Relaxed surfaces of ZnSb2O6 (P42/mnm)

Miller indices refer to the conventional cell with roughly a = 4.7 Å, c = 9.3 Å. A slab's termination, or an adsorbate's site, needn't be the most stable one. Unless it was free, the lattice is the bulk crystal's, which may come from another functional.

A (103) slab (48 O, 16 Sb and 8 Zn atoms), relaxed in r2SCAN:
72
Lattice="4.6818 0 0 0 16.8422 0 0 0 23.6874" pbc="T T F"
O 2.704 3.325 6.542
O 4.319 11.746 6.542
O 2.575 6.681 6.698
O 4.448 15.102 6.698
O 3.269 0.646 7.233
O 3.754 9.067 7.233
Zn 2.159 4.994 7.266
Zn 0.182 13.416 7.266
Sb 2.449 2.2 8.015
Sb 4.574 10.621 8.015
Sb 2.392 7.939 8.067
Sb 4.63 16.36 8.067
O 0.857 1.212 8.512
O 1.484 9.633 8.512
O 1.487 3.884 8.789
O 0.918 6.891 8.808
O 0.854 12.305 8.789
O 1.423 15.312 8.808
O 3.324 2.446 9.754
O 3.638 5.321 9.765
O 3.291 8.044 9.78
O 3.699 10.867 9.754
O 3.384 13.742 9.765
O 3.732 16.465 9.78
Sb 4.676 6.793 10.528
Sb 2.347 15.214 10.528
Zn 0.036 1.209 10.623
Sb 2.371 4.056 10.554
Zn 2.305 9.63 10.623
Sb 4.652 12.477 10.554
O 1.356 5.584 11.296
O 0.879 8.418 11.35
O 0.985 14.005 11.296
O 1.462 16.839 11.35
O 1.009 2.858 11.4
O 1.332 11.279 11.4
O 3.35 4.109 12.287
O 3.803 6.97 12.337
O 3.673 12.53 12.287
O 3.22 15.391 12.337
O 3.697 1.382 12.391
O 3.326 9.803 12.391
Sb 0.03 2.911 13.134
Zn 2.377 5.758 13.065
Sb 2.311 11.332 13.134
Zn 4.645 14.179 13.065
Sb 2.335 0.174 13.159
Sb 0.006 8.595 13.159
O 1.297 1.646 13.922
O 0.983 4.521 13.933
O 1.391 7.344 13.907
O 1.044 10.067 13.922
O 1.358 12.942 13.933
O 0.95 15.765 13.907
O 3.258 0.076 14.879
O 3.828 3.083 14.898
O 3.764 8.497 14.879
O 3.195 11.504 14.898
O 3.198 5.755 15.176
O 3.825 14.176 15.176
Sb 2.289 7.449 15.62
Sb 0.051 15.87 15.62
Sb 0.108 4.767 15.672
Sb 2.233 13.188 15.672
Zn 4.5 1.972 16.421
Zn 2.523 10.393 16.421
O 0.928 6.321 16.454
O 1.413 14.742 16.454
O 0.234 0.285 16.99
O 2.107 8.706 16.99
O 0.363 3.641 17.146
O 1.978 12.062 17.146

A (110) slab (48 O, 16 Sb and 8 Zn atoms), relaxed in r2SCAN:
72
Lattice="6.6211 0 0 0 9.2945 0 0 0 26.8506" pbc="T T F"
O 0 2.934 6.972
O 0 6.36 6.972
O 0 0 7.084
Zn 0 4.647 7.687
Sb 0 1.57 8.265
O 2.065 1.62 8.309
O 4.556 1.62 8.309
O 2.075 4.647 8.326
O 4.546 4.647 8.326
Sb 0 7.725 8.265
O 2.065 7.674 8.309
O 4.556 7.674 8.309
Zn 3.311 0 8.579
Sb 3.311 3.084 8.633
Sb 3.311 6.21 8.633
O 0 0 9.584
O 0 2.968 9.71
O 0 6.326 9.71
O 3.311 3.055 10.543
O 3.311 6.24 10.543
O 3.311 0 10.59
Zn 0 0 11.605
Sb 0 3.082 11.651
O 1.255 4.647 11.722
O 5.366 4.647 11.722
Sb 0 6.213 11.651
O 1.334 1.601 11.765
O 5.287 1.601 11.765
O 1.334 7.693 11.765
O 5.287 7.693 11.765
Sb 3.311 1.549 11.879
Sb 3.311 7.745 11.879
Zn 3.311 4.647 11.968
O 3.311 0 13.113
O 3.311 3.032 13.174
O 3.311 6.262 13.174
O 0 0 13.738
O 0 3.032 13.677
O 0 6.262 13.677
Zn 0 4.647 14.883
Sb 0 1.549 14.971
Sb 0 7.745 14.971
O 1.976 1.601 15.085
O 4.645 1.601 15.085
O 2.055 4.647 15.128
O 4.566 4.647 15.128
O 1.976 7.693 15.085
O 4.645 7.693 15.085
Zn 3.311 0 15.246
Sb 3.311 3.082 15.2
Sb 3.311 6.213 15.2
O 0 0 16.261
O 0 3.055 16.308
O 0 6.24 16.308
O 3.311 2.968 17.141
O 3.311 6.326 17.141
O 3.311 0 17.267
Sb 0 3.084 18.218
Sb 0 6.21 18.218
Zn 0 0 18.271
O 1.245 1.62 18.541
O 5.376 1.62 18.541
O 1.235 4.647 18.524
O 5.386 4.647 18.524
O 1.245 7.674 18.541
O 5.376 7.674 18.541
Sb 3.311 1.57 18.586
Sb 3.311 7.725 18.586
Zn 3.311 4.647 19.163
O 3.311 0 19.767
O 3.311 2.934 19.878
O 3.311 6.36 19.878

A (101) slab (36 O, 12 Sb and 6 Zn atoms), relaxed in r2SCAN:
54
Lattice="4.6818 0 0 0 10.407 0 0 0 27.0413" pbc="T T F"
O 0.537 10.069 7.098
O 3.595 6.606 7.256
Zn 4.542 8.25 7.516
O 0.886 2.365 8.428
Sb 0.112 0.583 8.683
O 3.328 4.149 8.694
Sb 2.575 5.92 8.695
O 1.432 7.631 8.677
O 3.598 9.389 8.907
O 0.985 5.177 9.643
Sb 0.041 3.42 9.874
O 3.755 1.64 10.024
O 1.357 10.354 10.021
O 3.295 6.89 10.235
Sb 2.318 8.637 10.158
O 1.433 2.852 11.252
O 3.807 4.31 11.435
Zn 0.048 6.149 11.435
O 0.938 8.032 11.399
Zn 2.392 1.014 11.457
O 3.277 9.559 11.633
O 1.508 5.523 12.643
Sb 2.392 3.732 12.748
O 0.917 0.342 12.803
Sb 0.011 8.965 12.877
O 3.324 2.008 13
O 3.776 7.21 12.987
O 0.983 3.072 14.041
O 1.435 8.276 14.054
O 3.258 4.737 14.238
Sb 2.351 6.522 14.164
Sb 0.051 1.348 14.293
O 3.848 9.963 14.399
O 0.936 5.928 15.408
O 1.466 0.77 15.606
Zn 0.051 4.066 15.584
O 3.279 7.454 15.642
Zn 2.389 9.338 15.607
O 3.774 2.228 15.79
O 0.954 8.597 16.807
Sb 4.659 6.849 16.883
O 1.414 3.439 17.018
O 3.698 5.132 17.02
Sb 2.382 1.66 17.167
O 3.326 10.31 17.398
O 1.258 6.098 18.134
O 0.987 0.931 18.348
Sb 0.234 9.566 18.346
Sb 2.453 4.496 18.358
O 3.773 7.855 18.364
O 3.227 2.714 18.613
Zn 2.201 7.237 19.525
O 1.254 8.881 19.786
O 2.878 5.418 19.944

A (100) slab (36 O, 12 Sb and 6 Zn atoms), relaxed in r2SCAN:
54
Lattice="4.6818 0 0 0 9.2945 0 0 0 27.8505" pbc="T T F"
O 0.657 1.725 6.951
O 0.657 7.57 6.951
O 0.816 4.647 7.136
Zn 0.368 0 7.734
Sb 0.084 3.086 8.11
Sb 0.084 6.208 8.11
O 3.666 4.647 8.818
O 3.612 1.668 8.887
O 3.612 7.627 8.887
O 1.428 0 9.511
O 1.361 3.063 9.569
O 1.361 6.231 9.569
Sb 2.364 1.555 10.393
Sb 2.364 7.739 10.393
Zn 2.41 4.647 10.456
O 3.268 0 11.255
O 3.335 3.03 11.321
O 3.335 6.265 11.321
O 0.99 1.604 11.84
O 0.99 7.691 11.84
O 0.936 4.647 11.892
Zn 0.032 0 12.747
Sb 0.037 3.085 12.755
Sb 0.037 6.209 12.755
O 3.817 4.647 13.622
O 3.769 1.609 13.669
O 3.769 7.686 13.669
O 1.476 0 14.229
O 1.428 3.039 14.181
O 1.428 6.256 14.181
Sb 2.378 1.562 15.096
Zn 2.373 4.647 15.104
Sb 2.378 7.732 15.096
O 3.277 0 15.958
O 3.331 3.044 16.01
O 3.331 6.251 16.01
O 0.994 1.617 16.529
O 0.994 7.677 16.529
O 0.927 4.647 16.596
Zn 0.069 0 17.394
Sb 0.023 3.092 17.457
Sb 0.023 6.202 17.457
O 3.702 1.584 18.282
O 3.769 4.647 18.34
O 3.702 7.711 18.282
O 1.325 0 19.032
O 1.271 2.98 18.963
O 1.271 6.315 18.963
Sb 2.425 1.561 19.741
Sb 2.425 7.733 19.741
Zn 2.709 4.647 20.116
O 3.157 0 20.714
O 2.998 2.923 20.9
O 2.998 6.372 20.9
